Relaxed structures: R-3c GaF3(01-12) on F-43m BAs(110)

2 cells of GaF3(01-12) on 3 of BAs(110), with [2-1-10] along [001]; the film is strained by −1.0% and −2.6% in the plane and +0.4% along its normal. The learned potential PET-MAD placed the film on the substrate, for up to three pairs of terminations. DFT then relaxed up to 6 Å on each side of the interface, with the rest of the substrate held and the rest of the film rigid, and the same atoms of each slab alone.

The interface (42 As, 42 B, 72 F and 24 Ga atoms), relaxed in r2SCAN+rVV10:
180
Lattice="0 4.7805 0 -10.1409 0 0 0 0 57.6" pbc="T T F"
As -6.764 1.116 6.548
As -3.384 1.116 6.548
As -0.003 1.116 6.548
B -8.454 2.119 7.075
B -5.073 2.119 7.075
B -1.693 2.119 7.075
As -8.451 3.611 8.389
As -5.071 3.611 8.389
As -1.69 3.611 8.389
B -6.762 4.776 8.374
B -3.381 4.776 8.374
B -0.001 4.776 8.374
As -10.138 1.188 10.075
As -6.758 1.188 10.075
As -3.378 1.188 10.075
B -8.448 2.383 10.092
B -5.068 2.383 10.092
B -1.688 2.383 10.092
B -6.761 0 11.768
B -3.38 0 11.768
B 0 0 11.768
As -8.451 3.585 11.768
As -5.07 3.585 11.768
As -1.69 3.585 11.768
As -6.761 1.195 13.458
As -3.38 1.195 13.458
As 0 1.195 13.458
B -8.451 2.39 13.458
B -5.07 2.39 13.458
B -1.69 2.39 13.458
B -6.761 0 15.148
B -3.38 0 15.148
B 0 0 15.148
As -8.451 3.585 15.148
As -5.07 3.585 15.148
As -1.69 3.585 15.148
As -6.761 1.195 16.838
As -3.38 1.195 16.838
As 0 1.195 16.838
B -8.451 2.39 16.838
B -5.07 2.39 16.838
B -1.69 2.39 16.838
B -6.761 0 18.528
B -3.38 0 18.528
B 0 0 18.528
As -8.451 3.585 18.528
As -5.07 3.585 18.528
As -1.69 3.585 18.528
As -6.761 1.195 20.218
As -3.38 1.195 20.218
As 0 1.195 20.218
B -8.451 2.39 20.218
B -5.07 2.39 20.218
B -1.69 2.39 20.218
B -6.761 0 21.908
B -3.38 0 21.908
B 0 0 21.908
As -8.451 3.585 21.908
As -5.07 3.585 21.908
As -1.69 3.585 21.908
As -6.761 1.195 23.599
As -3.38 1.195 23.599
As 0 1.195 23.599
B -8.451 2.39 23.599
B -5.07 2.39 23.599
B -1.69 2.39 23.599
B -3.375 4.753 25.249
B -10.133 0.011 25.297
B -6.778 0.005 25.279
As -8.458 3.581 25.337
As -5.083 3.598 25.258
As -1.675 3.583 25.309
As -6.752 1.209 26.95
As -3.401 1.236 26.898
B -5.077 2.386 26.893
As -10.134 1.179 27.007
B -1.698 2.354 27.003
B -8.437 2.393 27.093
B -3.453 4.542 28.197
B -6.626 4.765 28.571
As -5.045 3.456 28.657
B -0.044 4.699 28.666
As -8.37 3.65 28.849
As -1.805 3.561 28.75
F -6.371 0.806 29.743
F -0.199 0.825 29.778
F -3.697 1.647 30.923
F -8.61 1.526 31.277
F -6.126 2.503 31.299
F -0.933 2.451 31.345
Ga -2.645 3.194 31.303
Ga -7.841 3.237 31.406
Ga -5.301 0.894 31.611
F -4.253 4.136 31.677
Ga -0.124 0.855 31.774
F -1.785 0.046 31.856
F -9.409 4.043 32.108
F -6.825 4.74 32.08
F -2.625 2.704 33.226
F -7.647 2.65 33.326
F -5.015 1.441 33.364
F -0.051 1.527 33.475
F -8.375 0.008 34.64
F -3.294 0.002 34.63
F -5.838 4.064 34.623
F -0.782 4.069 34.611
Ga -4.904 0.819 35.147
Ga -7.446 3.216 35.092
Ga -2.381 3.206 35.071
Ga -9.968 0.814 35.181
F -6.493 1.68 35.628
F -1.423 1.68 35.628
F -9.038 2.374 35.618
F -3.967 2.374 35.618
F -9.785 0.174 36.891
F -4.715 0.174 36.891
F -7.279 3.87 36.893
F -2.209 3.87 36.893
F -8.028 1.671 38.166
F -2.957 1.671 38.166
F -5.5 2.366 38.155
F -0.429 2.366 38.155
Ga -9.624 0.827 38.664
Ga -4.553 0.827 38.664
Ga -7.088 3.217 38.665
Ga -2.018 3.217 38.665
F -8.676 4.071 39.173
F -3.605 4.071 39.173
F -6.149 4.764 39.164
F -1.079 4.764 39.164
F -9.462 1.48 40.438
F -4.391 1.48 40.438
F -6.897 2.564 40.437
F -1.826 2.564 40.437
F -5.14 4.061 41.711
F -0.069 4.061 41.711
F -7.682 4.756 41.701
F -2.612 4.756 41.701
Ga -9.271 0.827 42.21
Ga -4.2 0.827 42.21
Ga -6.735 3.217 42.21
Ga -1.665 3.217 42.21
F -5.787 1.68 42.719
F -0.717 1.68 42.719
F -8.332 2.374 42.709
F -3.261 2.374 42.709
F -9.079 0.174 43.982
F -4.009 0.174 43.982
F -6.573 3.87 43.984
F -1.503 3.87 43.984
F -9.864 2.366 45.246
F -4.794 2.366 45.246
F -7.322 1.671 45.257
F -2.251 1.671 45.257
Ga -8.92 0.816 45.711
Ga -3.85 0.816 45.711
Ga -6.378 3.204 45.797
Ga -1.308 3.204 45.797
F -7.975 4.07 46.261
F -2.904 4.07 46.261
F -5.434 4.759 46.26
F -0.363 4.759 46.26
F -8.741 1.562 47.432
F -3.671 1.562 47.432
F -6.195 2.593 47.599
F -1.124 2.593 47.599
F -9.454 4.029 48.815
F -4.384 4.029 48.815
F -7.022 4.699 48.814
F -1.952 4.699 48.814
Ga -8.576 0.842 49.113
Ga -3.505 0.842 49.113
Ga -6.008 3.187 49.465
Ga -0.937 3.187 49.465
F -10.088 1.581 49.819
F -5.018 1.581 49.819
F -7.597 2.194 49.883
F -2.527 2.194 49.883
F -5.84 3.88 51.06
F -0.77 3.88 51.06

The strained slab of R-3c GaF3(01-12) alone (72 F and 24 Ga atoms), relaxed in r2SCAN+rVV10:
96
Lattice="0 4.7805 0 -10.1409 0 0 0 0 34.56" pbc="T T F"
F -5.46 0.203 6.658
F -0.39 0.202 6.657
F -8.76 1.888 7.835
F -3.689 1.889 7.833
F -6.268 2.502 7.897
F -1.198 2.502 7.896
Ga -5.277 0.895 8.251
Ga -0.208 0.895 8.251
Ga -7.78 3.241 8.604
Ga -2.709 3.241 8.604
F -6.9 0.053 8.906
F -1.83 0.053 8.906
F -9.334 4.165 8.901
F -4.263 4.163 8.9
F -5.09 1.487 10.118
F -0.021 1.487 10.117
F -7.616 2.52 10.285
F -2.542 2.519 10.284
F -8.383 0.011 11.458
F -3.311 0.012 11.457
F -5.853 4.101 11.457
F -0.782 4.101 11.459
Ga -9.979 0.877 11.92
Ga -4.908 0.877 11.92
Ga -7.437 3.264 12.006
Ga -2.367 3.264 12.006
F -6.491 1.716 12.471
F -1.421 1.716 12.471
F -9.036 2.409 12.462
F -3.965 2.409 12.462
F -9.783 0.21 13.735
F -4.713 0.21 13.735
F -7.277 3.906 13.736
F -2.207 3.906 13.736
F -8.026 1.707 15.009
F -2.955 1.707 15.009
F -5.498 2.402 14.999
F -0.427 2.402 14.999
Ga -9.621 0.863 15.508
Ga -4.551 0.863 15.508
Ga -7.086 3.253 15.508
Ga -2.016 3.253 15.508
F -6.147 0.019 16.007
F -1.077 0.019 16.007
F -8.674 4.106 16.017
F -3.603 4.106 16.017
F -9.46 1.516 17.282
F -4.389 1.516 17.282
F -6.895 2.6 17.28
F -1.824 2.6 17.28
F -7.68 0.012 18.544
F -2.609 0.012 18.544
F -5.138 4.097 18.555
F -0.067 4.097 18.555
Ga -9.269 0.863 19.053
Ga -4.198 0.863 19.053
Ga -6.733 3.253 19.053
Ga -1.663 3.253 19.053
F -5.785 1.716 19.562
F -0.715 1.716 19.562
F -8.33 2.409 19.552
F -3.259 2.409 19.552
F -9.077 0.21 20.825
F -4.006 0.21 20.825
F -6.571 3.906 20.827
F -1.501 3.906 20.827
F -7.32 1.707 22.1
F -2.249 1.707 22.1
F -9.862 2.402 22.089
F -4.792 2.402 22.089
Ga -8.918 0.852 22.555
Ga -3.848 0.852 22.555
Ga -6.376 3.24 22.64
Ga -1.306 3.24 22.64
F -5.431 0.014 23.104
F -0.361 0.014 23.104
F -7.973 4.106 23.104
F -2.902 4.106 23.104
F -8.739 1.598 24.275
F -3.669 1.598 24.275
F -6.193 2.629 24.442
F -1.122 2.629 24.442
F -9.452 4.065 25.659
F -4.382 4.065 25.659
F -7.02 4.735 25.658
F -1.949 4.735 25.658
Ga -8.573 0.878 25.956
Ga -3.503 0.878 25.956
Ga -6.005 3.222 26.308
Ga -0.935 3.222 26.308
F -10.086 1.616 26.662
F -5.016 1.616 26.662
F -7.595 2.23 26.726
F -2.525 2.23 26.726
F -5.838 3.916 27.903
F -0.768 3.916 27.903
